Relaxed structures from a DFT study of these cases:
- an O vacancy with 2 N in place of 2 O beside it near the interface of amorphous Al2O3 on amorphous InGaZnO4
- an O vacancy near the interface of amorphous Al2O3 on amorphous InGaZnO4

They can include metastable forms and reference structures, such as a clean host or a free molecule. Learned potentials proposed many of the starting structures, and made any amorphous part.

A periodic cell (Al52Ga20In20N2O155Zn20, charge +3, net moment 1 μB), relaxed in r2SCAN:
269
Lattice="11 0 0 0 11 0 0 0 25.6374" pbc="T T T"
Ga 8.262 3.731 0.098
O 7.575 9.47 0.193
O 0.264 9.89 0.206
In 2.596 3.969 0.503
O 5.708 7.191 0.634
Zn 3.498 0.557 0.684
Zn 6.84 0.146 0.754
In 9.409 9.083 1.027
Ga 5.69 5.309 1.075
In 3.599 7.547 1.07
O 1.414 7.725 1.118
O 5.797 3.226 1.155
O 8.997 5.202 1.159
In 0.017 6.136 1.204
O 3.842 5.409 1.323
Zn 0.092 2.866 1.602
O 9.132 3.001 1.614
O 3.323 9.847 1.629
O 0.26 0.951 1.678
O 3.007 2.198 1.669
Zn 1.448 9.646 1.808
O 0.954 4.456 2.186
O 5.767 0.295 2.397
O 8.74 10.607 2.426
O 9.629 7.505 2.49
Ga 5.802 2.138 2.566
O 6.402 5.566 2.85
Zn 8.425 5.838 3.02
Ga 10.32 0.27 3.09
O 4.314 7.724 3.076
Ga 2.85 2.035 3.482
O 0.37 9.717 3.458
In 4.226 9.904 3.536
Zn 8.899 2.898 3.571
O 1.037 6.691 3.636
O 7.212 2.098 3.743
O 4.612 2.705 3.891
Ga 10.725 7.954 3.926
Zn 4.988 4.728 3.959
Ga 1.332 4.864 3.988
In 7.351 10.935 4.118
Zn 2.862 7.106 4.195
O 2.879 0.396 4.276
O 9.404 4.582 4.271
In 6.029 7.358 4.29
O 1.615 3.015 4.376
O 10.108 1.474 4.462
O 5.99 9.421 4.514
O 3.207 5.194 4.573
O 7.935 6.9 4.961
Zn 1.521 10.148 5.044
O 2.891 8.812 5.073
O 8.768 10.084 5.44
Ga 5.725 2.483 5.503
O 6.203 4.28 5.516
Zn 0.163 2.97 5.696
O 10.656 8.124 5.714
O 6.636 0.976 5.914
O 0.871 4.951 5.922
In 8.334 5.018 5.976
O 5.032 6.835 6.097
In 2.804 4.133 6.433
In 9.789 0.543 6.463
In 8.694 8.252 6.537
O 4.163 2.429 6.583
Zn 0.304 6.588 6.75
O 0.826 10.749 6.756
Zn 2.765 0.964 6.946
In 3.816 8.301 6.869
O 9.777 2.62 7.045
O 1.543 2.565 7.185
O 4.155 10.428 7.178
Zn 5.702 5.403 7.287
O 9.418 6.338 7.388
O 1.726 7.705 7.63
In 6.398 10.844 7.588
O 7.063 8.832 7.712
O 7.479 4.432 7.787
Ga 0.88 9.363 8.025
O 8.469 0.425 8.125
O 4.046 4.547 8.127
In 8.116 2.557 8.51
Ga 4.412 2.694 8.546
O 6.099 1.932 8.621
O 10.147 9.066 8.674
In 0.264 2.997 8.801
O 3.32 1.202 9.027
Zn 8.582 5.508 9.028
O 4.154 8.353 8.963
Ga 3.909 10.306 9.066
O 5.947 6.147 9.159
In 6.322 8.163 9.527
N 2.066 9.699 9.54
O 0.049 1.043 9.573
Zn 2.236 7.608 9.627
O 9.474 3.778 9.677
O 5.707 10.453 9.656
O 1.65 3.927 10.034
Ga 4.639 5.222 10.044
In 9.395 10.896 9.965
Zn 1.766 0.535 10.156
O 8.334 7.046 10.23
Ga 9.99 7.893 10.162
O 4.523 3.375 10.413
O 0.484 6.898 10.435
Zn 6.107 1.278 10.495
O 8.085 1.462 10.575
O 3.283 6.376 10.678
Ga 2.85 3.094 11.219
O 9.768 9.361 11.329
In 1.018 5.259 11.631
O 5.763 8.511 11.575
O 2.249 1.445 11.736
In 9.173 2.781 11.758
O 5.546 5.77 11.935
Ga 4.454 7.252 11.868
Zn 7.567 6.266 11.971
O 5.374 1.035 12.256
O 10.991 3.503 12.335
O 8.205 4.527 12.436
Zn 5.685 10.191 12.382
O 2.763 4.325 12.579
O 10.123 0.934 12.789
Ga 0.922 1.302 12.997
Ga 9.765 9.004 13.127
O 8.296 7.771 13.19
Zn 4.426 4.759 13.337
N 3.4 7.742 13.299
Ga 2.093 9.056 13.517
O 0.324 5.606 13.644
O 0.431 8.234 13.557
Ga 5.983 1.967 13.695
O 7.827 2.133 13.747
O 1.612 10.765 13.876
O 5.909 3.775 14.026
Al 0.043 3.937 14.141
Al 7.786 4.036 14.07
O 6.422 10.07 14.196
O 0.957 2.429 14.395
Ga 7.154 8.409 14.429
O 9.434 9.871 14.704
In 9.341 1.032 14.824
Al 0.471 6.899 14.759
O 9.413 3.709 14.913
O 7.481 5.584 15.039
O 4.132 5.696 15.23
O 3.118 9.219 15.194
Al 3.688 7.51 15.336
O 5.696 7.558 15.332
O 5.343 1.409 15.38
O 1.994 6.756 15.583
Al 2.001 10.491 15.676
O 3.103 3.397 15.811
Al 5.822 5.644 15.795
Al 6.209 10.915 15.756
O 10.144 7.229 15.869
O 0.702 4.273 16.022
Al 2.478 5.042 16.025
Al 1.437 2.526 16.11
Al 8.558 6.442 16.216
O 8.009 8.269 16.22
O 7.852 0.282 16.287
O 2.32 1.029 16.327
Al 9.841 9.008 16.265
O 0.518 9.709 16.338
Al 4.603 2.729 16.409
O 10.545 1.837 16.537
Al 9.755 3.489 16.723
O 5.729 4.099 16.774
O 5.51 9.735 16.848
Al 6.376 8.146 17.042
O 8.905 5.055 17.247
O 8.028 2.763 17.303
O 3.986 7.648 17.33
O 6.734 6.346 17.378
Al 7.238 4.277 17.684
O 2.736 10.182 17.712
Al 7.885 1.115 17.84
O 2.523 5.229 17.802
O 4.32 1.933 17.941
Al 4.17 9.315 17.897
Al 1.02 9.599 18.047
O 1.562 2.581 18.067
Al 2.664 1.069 18.171
Al 2.738 6.861 18.365
O 10.103 9.083 18.353
O 10.327 3.48 18.512
O 1.36 7.948 18.503
Al 10.886 1.764 18.647
Al 1.182 4.296 18.631
O 6.464 0.487 18.68
O 0.854 0.185 18.829
O 9.317 0.795 18.795
O 0.129 5.718 18.849
O 6.745 8.45 18.76
Al 9.475 5.007 19.214
Al 7.221 6.74 19.208
Al 10.709 7.4 19.209
O 8.963 6.818 19.273
O 7.446 4.742 19.375
Al 5.11 1.486 19.491
Al 9.473 10.252 19.619
O 4.559 9.336 19.662
Al 6.379 9.945 19.834
O 3.37 0.856 19.899
O 3.451 6.733 19.969
O 1.89 4.239 20.332
O 0.456 1.893 20.45
O 5.961 2.81 20.433
O 5.939 6.384 20.383
O 8.007 10.12 20.512
Al 0.956 0.175 20.717
Al 6.129 4.62 20.812
Al 4.844 7.754 20.777
O 2.053 9.741 20.823
O 5.609 0.35 20.94
O 9.765 4.682 20.939
O 0.128 7.463 20.928
O 10.456 10.282 21.035
Al 3.735 10.427 20.985
Al 2.947 5.461 21.084
Al 1.29 3 21.468
O 6.198 8.781 21.49
O 4.37 4.549 21.659
Al 6.575 1.71 21.769
Al 0.057 5.781 21.797
Al 1.655 8.156 21.751
O 3.609 8.291 22.001
Al 7.611 9.579 22.146
O 1.826 6.292 22.156
O 8.233 2.303 22.252
O 7.176 4.822 22.304
Al 8.867 4.155 22.398
O 0.974 0.414 22.533
O 2.67 2.423 22.488
O 0.462 4 22.626
Al 10.604 10.178 22.843
O 3.856 10.929 22.776
Al 4.118 3.326 22.917
O 9.802 5.982 23.039
O 9.069 9.043 22.983
O 7.098 0.104 23.095
O 5.58 2.323 23.133
Al 2.436 0.833 23.31
O 0.752 8.802 23.259
O 5.036 6.484 23.553
Al 4.149 7.949 23.627
Al 6.571 5.767 23.683
Al 5.354 10.864 23.738
Al 8.459 1.361 23.769
Al 9.295 7.446 23.77
O 9.933 0.438 24.143
O 9.301 3.68 24.165
O 7.594 7.145 24.198
O 5.382 9.152 24.228
Al 0.084 3.939 24.314
O 4.045 3.452 24.68
O 2.845 8.079 24.765
O 2.11 0.529 24.97
Al 5.676 2.618 25.04
Al 1.05 8.373 25
O 6.665 4.626 25.083
O 7.508 1.953 25.184
O 1.002 5.124 25.231
Al 6.56 8.214 25.171
O 5.192 0.794 25.261
O 0.507 2.542 25.293
O 10.264 7.617 25.255
Al 0.374 0.722 25.444

A periodic cell (Al52Ga20In20N2O155Zn20, charge +3, net moment 1 μB), relaxed in r2SCAN:
269
Lattice="11 0 0 0 11 0 0 0 25.6374" pbc="T T T"
Ga 8.258 3.698 0.102
O 7.58 9.442 0.212
O 0.272 9.873 0.232
In 2.606 3.943 0.491
Zn 6.818 0.122 0.708
Zn 3.501 0.518 0.661
O 5.729 7.17 0.659
In 9.415 9.054 1.044
Ga 5.704 5.286 1.08
In 3.611 7.512 1.064
O 1.421 7.695 1.125
O 5.818 3.191 1.161
O 9.006 5.166 1.171
In 0.022 6.114 1.197
O 3.855 5.378 1.324
O 3.033 2.172 1.646
Zn 0.082 2.851 1.595
O 9.121 2.962 1.622
O 3.349 9.802 1.605
O 0.285 0.939 1.694
Zn 1.474 9.608 1.814
O 0.952 4.429 2.2
O 5.799 0.252 2.386
O 9.655 7.468 2.515
O 8.789 10.552 2.482
Ga 5.828 2.091 2.566
O 6.424 5.527 2.865
Zn 8.455 5.795 3.035
Ga 10.37 0.238 3.108
O 4.34 7.685 3.082
Ga 2.879 1.989 3.451
O 0.413 9.681 3.478
In 4.287 9.858 3.499
Zn 8.9 2.841 3.574
O 1.075 6.672 3.672
O 7.217 2.037 3.777
O 4.636 2.651 3.902
Zn 5.024 4.671 3.973
Ga 1.357 4.836 3.981
Ga 10.752 7.926 3.951
In 7.4 10.878 4.148
O 2.928 0.337 4.205
Zn 2.897 7.085 4.22
O 9.415 4.518 4.278
In 6.067 7.311 4.292
O 1.687 2.975 4.402
O 10.133 1.433 4.49
O 6.034 9.371 4.51
O 3.242 5.162 4.569
O 7.965 6.847 4.998
Zn 1.606 10.126 5.019
O 2.968 8.783 5.116
Ga 5.758 2.392 5.504
O 6.228 4.195 5.533
O 8.786 10.027 5.514
Zn 0.155 2.915 5.681
O 10.689 8.08 5.747
O 0.875 4.872 5.898
O 6.678 0.901 5.961
In 8.358 4.952 5.989
O 5.108 6.791 6.126
In 2.809 3.984 6.337
In 9.818 0.495 6.508
O 4.191 2.311 6.613
In 8.727 8.19 6.604
Zn 0.344 6.51 6.728
O 0.889 10.713 6.729
In 3.882 8.237 6.907
Zn 2.754 0.869 7.063
O 9.771 2.575 7.063
O 1.543 2.49 7.192
Zn 5.764 5.355 7.284
O 4.249 10.336 7.279
O 9.464 6.25 7.389
O 1.781 7.618 7.61
In 6.437 10.736 7.635
O 7.479 4.397 7.818
O 7.08 8.728 7.809
Ga 0.9 9.273 7.928
O 4.037 4.5 8.003
O 8.487 0.364 8.173
In 8.094 2.501 8.524
Ga 4.448 2.583 8.549
O 10.178 9.015 8.598
O 6.104 1.762 8.679
In 0.286 2.964 8.816
Zn 8.653 5.45 9.036
O 4.17 8.22 9.043
O 3.354 1.106 9.094
Ga 3.943 10.184 9.159
O 5.91 6.036 9.293
N 2.054 9.675 9.447
O 0.073 0.998 9.533
Zn 2.239 7.596 9.623
O 9.478 3.73 9.675
Ga 4.362 5.192 9.75
In 6.355 8.037 9.655
O 5.73 10.239 9.853
O 1.712 3.89 10.013
In 9.409 10.917 10.025
Ga 10.082 7.923 10.124
Zn 1.746 0.421 10.191
O 8.43 7.055 10.17
O 4.498 3.415 10.316
O 0.537 6.875 10.405
Zn 6.158 1.089 10.581
O 8.074 1.464 10.592
O 3.281 6.31 10.742
Ga 2.914 2.997 11.216
O 9.829 9.365 11.318
In 1.086 5.223 11.615
O 2.177 1.4 11.729
In 9.105 2.84 11.769
Ga 4.161 7.486 11.892
O 6.026 7.676 11.935
Zn 7.959 6.459 12
N 3.462 9.263 12.026
O 5.148 1.333 12.194
O 10.927 3.563 12.303
O 8.137 4.65 12.371
O 2.759 4.217 12.553
Zn 4.707 10.56 12.641
O 10.045 1.016 12.762
Ga 0.857 1.342 13.019
Ga 9.797 9.108 13.165
O 8.342 7.91 13.256
Ga 2.089 9.232 13.314
O 0.505 8.278 13.429
O 3.611 6.964 13.514
Ga 5.849 2.235 13.61
O 0.398 5.635 13.6
O 7.705 2.298 13.662
Zn 4.035 4.943 13.693
Ga 6.61 8.336 13.729
O 5.791 4.058 13.868
O 6.123 10.119 13.949
O 1.478 10.841 13.938
Al 7.736 4.164 14.025
Al 0.022 3.995 14.113
O 0.967 2.525 14.356
Al 0.558 6.971 14.665
O 9.525 10.011 14.709
In 9.264 1.143 14.799
O 9.387 3.739 14.85
O 7.497 5.652 15.016
O 3.058 9.16 14.962
O 5.258 1.495 15.244
O 5.725 7.6 15.235
Al 3.667 7.474 15.332
O 4.128 5.69 15.578
O 1.97 6.747 15.631
Al 6.116 10.949 15.557
O 10.193 7.254 15.705
Al 1.985 10.442 15.669
O 3.058 3.434 15.801
Al 5.862 5.69 15.84
O 7.725 0.381 16.135
Al 1.399 2.52 16.089
O 0.635 4.284 16.06
Al 2.411 5.063 16.147
Al 8.612 6.532 16.136
Al 9.848 9.003 16.187
O 2.29 1.02 16.29
Al 4.578 2.765 16.387
O 8.169 8.299 16.375
O 0.534 9.643 16.357
O 10.543 1.872 16.49
Al 9.806 3.565 16.693
O 5.813 4.052 16.7
O 5.5 9.782 16.726
Al 6.499 8.255 16.915
O 8.905 5.119 17.198
O 8.094 2.77 17.271
O 3.932 7.701 17.293
O 6.672 6.408 17.35
Al 7.289 4.268 17.641
O 2.755 10.166 17.636
Al 7.863 1.111 17.75
O 4.311 1.941 17.899
O 2.478 5.233 17.893
Al 4.22 9.333 17.864
O 1.544 2.589 18.047
Al 2.644 1.065 18.133
Al 1.022 9.577 18.064
Al 2.75 6.89 18.371
O 10.163 9.08 18.441
O 10.315 3.502 18.511
O 6.463 0.504 18.65
Al 10.87 1.768 18.61
O 1.376 7.948 18.57
O 9.31 0.757 18.7
Al 1.131 4.297 18.678
O 6.692 8.515 18.699
O 0.886 0.197 18.805
O 0.091 5.737 18.892
Al 7.189 6.8 19.133
Al 9.436 5.042 19.229
Al 10.69 7.428 19.249
O 7.449 4.746 19.331
O 8.927 6.846 19.308
Al 5.11 1.507 19.453
Al 9.467 10.257 19.609
O 4.546 9.363 19.65
Al 6.374 9.974 19.811
O 3.374 0.871 19.861
O 3.474 6.733 19.968
O 0.436 1.899 20.427
O 5.959 2.832 20.409
O 1.873 4.232 20.356
O 5.958 6.41 20.36
O 7.999 10.134 20.5
Al 0.948 0.186 20.701
Al 6.146 4.646 20.779
Al 4.841 7.767 20.759
O 2.053 9.758 20.832
O 5.61 0.376 20.918
O 9.751 4.683 20.947
O 0.11 7.475 20.971
O 10.44 10.317 21.037
Al 3.733 10.457 20.954
Al 2.948 5.461 21.073
Al 1.277 2.981 21.474
O 6.184 8.799 21.482
Al 6.57 1.734 21.742
O 4.379 4.563 21.652
Al 0.054 5.776 21.796
Al 1.658 8.156 21.755
O 3.605 8.267 22.003
Al 7.617 9.57 22.126
O 8.233 2.291 22.249
O 1.824 6.283 22.152
O 7.178 4.817 22.295
Al 8.869 4.142 22.402
O 0.969 0.44 22.523
O 2.678 2.422 22.484
O 0.444 3.973 22.631
Al 10.607 10.182 22.834
O 3.86 10.924 22.756
Al 4.126 3.332 22.902
O 9.072 9.031 22.972
O 7.101 0.081 23.096
O 5.589 2.329 23.121
O 9.817 5.964 23.063
Al 2.441 0.827 23.297
O 0.763 8.819 23.27
O 5.043 6.468 23.595
Al 4.148 7.928 23.624
Al 6.579 5.749 23.683
Al 5.357 10.838 23.713
Al 8.45 1.33 23.757
Al 9.3 7.438 23.765
O 9.933 0.419 24.149
O 9.294 3.664 24.174
O 7.602 7.127 24.201
O 5.379 9.133 24.237
Al 0.075 3.92 24.317
O 4.053 3.441 24.672
O 2.844 8.054 24.768
O 2.108 0.51 24.957
Al 5.678 2.601 25.028
Al 1.055 8.364 25.002
O 6.669 4.604 25.088
O 5.188 0.776 25.237
O 7.507 1.923 25.18
O 1.006 5.094 25.24
Al 6.561 8.19 25.172
O 0.501 2.522 25.3
O 10.267 7.606 25.26
Al 0.377 0.701 25.446

A periodic cell (Al52Ga20In20N2O155Zn20, charge +4), relaxed in r2SCAN:
269
Lattice="11 0 0 0 11 0 0 0 25.6374" pbc="T T T"
Ga 8.273 3.714 0.262
O 7.582 9.469 0.263
O 0.242 9.896 0.26
Zn 6.933 0.271 0.421
In 2.589 3.931 0.525
Zn 3.563 0.519 0.554
O 5.651 7.256 0.729
Ga 5.707 5.331 1.012
O 8.992 5.274 1.023
O 5.896 3.241 1.145
In 10.958 6.09 1.098
In 3.515 7.487 1.147
In 9.406 9.027 1.102
O 1.359 7.703 1.179
O 3.868 5.355 1.454
O 3.394 9.774 1.485
O 3.109 2.146 1.594
O 9.035 2.582 1.55
Zn 10.942 2.836 1.615
O 0.458 0.921 1.757
Zn 1.52 9.666 1.784
O 5.824 0.3 2.044
O 0.913 4.396 2.197
Ga 5.854 2.057 2.48
O 9.756 7.433 2.544
O 6.419 5.599 2.808
Zn 8.494 5.736 2.848
O 8.954 10.33 2.76
Ga 10.509 0.218 3.135
In 4.652 9.969 3.153
O 4.242 7.835 3.271
Ga 2.926 1.902 3.378
Zn 8.842 2.767 3.443
O 0.612 9.662 3.569
O 7.133 1.921 3.819
O 4.647 2.617 3.819
Zn 4.918 4.651 3.756
O 1.248 6.624 3.821
Ga 10.939 7.88 3.894
Ga 1.336 4.742 3.968
O 3.244 0.232 4.109
In 6.165 7.371 4.089
O 9.28 4.475 4.16
O 9.977 1.374 4.442
O 1.706 2.781 4.39
O 6.221 9.492 4.494
In 7.811 10.975 4.486
O 3.206 5.043 4.628
Zn 3.009 7.036 4.601
Zn 1.963 10.133 4.925
O 7.983 6.923 4.96
O 6.172 4.182 5.316
Ga 5.822 2.349 5.384
Zn 0.067 2.551 5.641
O 10.738 7.944 5.742
O 0.691 4.55 5.801
In 8.204 4.954 5.811
O 2.712 8.561 5.828
O 5.149 6.728 5.898
O 6.979 1.177 6.203
O 8.775 10.13 6.182
In 2.74 3.808 6.277
O 4.219 2.211 6.536
In 8.708 8.101 6.607
Zn 0.09 6.052 6.76
O 1.197 10.504 6.777
In 4.623 8.422 6.85
Zn 5.631 5.152 6.955
Ga 1.048 8.577 6.997
Zn 2.778 0.747 7.104
O 9.894 2.205 7.25
O 1.595 2.382 7.279
O 9.252 6.175 7.339
O 4.638 10.425 7.408
In 10.217 0.045 7.505
O 7.358 4.27 7.636
In 6.779 10.736 7.65
O 1.557 6.936 7.671
O 6.872 8.595 7.742
O 4.136 4.414 8.007
O 10.527 8.927 8.321
In 8.094 2.442 8.404
Ga 4.445 2.463 8.433
O 8.498 0.213 8.754
O 6.095 1.708 8.757
In 0.266 2.997 8.813
O 4.149 8.206 8.904
Zn 8.323 5.476 8.976
O 3.368 0.962 9.058
Zn 2.398 7.097 9.336
Ga 4.22 10.139 9.252
O 0.043 0.928 9.487
O 9.421 3.853 9.549
O 6.255 5.926 9.498
Ga 4.661 5.092 9.73
In 6.44 7.983 9.738
O 1.624 4.074 9.977
Ga 10.256 8.101 9.979
O 8.575 7.2 10.114
Zn 1.74 0.483 10.175
O 4.493 3.307 10.318
O 5.835 10.004 10.26
O 0.727 7.118 10.505
N 2.795 9.909 10.632
In 9.378 0.314 10.702
Zn 5.999 1.858 10.693
O 7.932 1.858 10.722
O 3.562 6.236 10.669
Ga 2.79 3.192 11.159
O 9.919 9.419 11.316
In 9.085 3.243 11.647
N 3.038 9.194 11.597
O 2.108 1.602 11.665
In 1.038 5.433 11.69
Zn 8.103 6.583 11.93
Ga 4.175 7.456 11.923
O 5.995 7.763 12.092
Zn 5.755 10.393 12.155
O 5.211 1.228 12.275
O 10.887 3.761 12.296
O 7.985 4.803 12.408
O 2.726 4.396 12.509
O 10.07 1.078 12.592
Ga 0.897 1.318 13
Ga 9.865 9.106 13.171
O 8.413 7.92 13.264
Ga 2.166 9.101 13.379
O 3.252 7.396 13.451
O 0.49 8.304 13.537
Ga 5.897 2.127 13.692
O 7.741 2.329 13.724
O 0.373 5.722 13.683
O 1.51 10.814 13.846
O 5.755 3.949 13.879
Zn 3.895 4.472 13.927
Ga 6.723 8.269 13.901
O 6.31 10.091 13.968
Al 10.975 4.076 14.137
Al 7.66 4.214 14.058
O 0.856 2.538 14.309
O 9.506 10.081 14.664
In 9.229 1.175 14.781
Al 0.496 7.034 14.783
O 9.333 3.886 14.854
O 7.386 5.727 15.012
O 3.08 9.284 15.051
O 5.272 1.478 15.324
Al 3.597 7.566 15.333
O 5.626 7.639 15.267
O 4.051 5.766 15.421
Al 1.944 10.523 15.626
Al 6.133 10.932 15.585
O 3.075 3.492 15.68
O 1.923 6.838 15.727
O 10.12 7.323 15.803
Al 5.764 5.779 15.861
O 0.65 4.33 16.002
Al 1.299 2.561 16.061
Al 2.366 5.126 16.133
O 7.737 0.381 16.166
Al 8.524 6.586 16.156
Al 9.772 9.097 16.218
O 2.239 1.101 16.252
O 8.044 8.373 16.257
O 0.482 9.737 16.319
O 10.459 1.946 16.425
Al 4.556 2.784 16.398
Al 9.679 3.597 16.691
O 5.713 4.143 16.711
O 5.453 9.81 16.74
Al 6.428 8.296 16.959
O 7.99 2.83 17.242
O 8.828 5.164 17.193
O 3.9 7.734 17.297
O 6.632 6.462 17.359
O 2.701 10.252 17.636
Al 7.202 4.338 17.657
Al 7.808 1.167 17.758
O 4.235 2.021 17.913
O 2.467 5.258 17.875
Al 4.145 9.384 17.854
O 1.476 2.65 18.005
Al 0.971 9.653 18.024
Al 2.583 1.128 18.123
Al 2.68 6.938 18.353
O 10.08 9.156 18.366
O 10.249 3.552 18.48
O 1.313 8.02 18.528
O 6.397 0.564 18.621
O 9.261 0.842 18.702
Al 10.817 1.836 18.654
Al 1.094 4.352 18.668
O 6.675 8.563 18.71
O 0.821 0.259 18.785
O 0.055 5.795 18.822
Al 9.397 5.107 19.196
Al 7.146 6.85 19.169
Al 10.651 7.484 19.217
O 7.407 4.814 19.337
O 8.892 6.909 19.27
Al 5.061 1.579 19.463
O 4.49 9.404 19.63
Al 9.418 10.323 19.593
Al 6.317 10.028 19.805
O 3.279 0.954 19.854
O 3.389 6.799 19.956
O 1.82 4.283 20.344
O 0.401 1.955 20.416
O 5.943 2.869 20.414
O 5.888 6.451 20.356
O 7.949 10.208 20.477
Al 0.925 0.227 20.681
Al 6.095 4.681 20.798
Al 4.779 7.819 20.76
O 2.031 9.793 20.814
O 5.516 0.424 20.867
O 9.736 4.775 20.909
O 0.073 7.522 20.945
Al 3.697 10.542 20.913
O 10.411 10.357 21.009
Al 2.889 5.522 21.066
Al 1.245 3.026 21.473
O 6.14 8.849 21.453
O 4.324 4.635 21.636
Al 6.566 1.731 21.788
Al 0.002 5.84 21.794
Al 1.627 8.207 21.755
O 3.558 8.248 22.037
Al 7.564 9.65 22.113
O 8.246 2.384 22.199
O 1.755 6.314 22.159
O 7.164 4.904 22.281
Al 8.858 4.242 22.37
O 0.939 0.506 22.485
O 2.641 2.497 22.507
O 0.361 3.99 22.621
O 3.805 10.956 22.709
Al 10.567 10.248 22.824
Al 4.09 3.427 22.913
O 6.958 0.139 22.974
O 9.026 9.095 22.963
O 5.585 2.496 23.079
O 9.732 5.977 23.068
Al 2.411 0.873 23.272
O 0.734 8.887 23.262
Al 5.302 10.831 23.649
Al 6.564 5.798 23.69
O 5.002 6.465 23.674
Al 4.093 7.919 23.666
Al 8.703 1.743 23.802
Al 9.239 7.491 23.764
O 9.966 0.524 24.158
O 9.298 3.549 24.183
O 7.546 7.199 24.221
Al 0.092 3.9 24.323
O 5.32 9.155 24.255
O 4.043 3.531 24.689
O 2.78 8.014 24.803
O 2.098 0.498 24.924
Al 5.692 2.684 24.959
Al 1.012 8.398 24.998
O 5.156 0.862 25.095
O 7.478 1.976 25.094
O 6.679 4.644 25.074
O 1.028 5.095 25.21
O 10.256 7.65 25.224
Al 6.512 8.252 25.215
O 0.538 2.538 25.348
Al 0.405 0.714 25.478
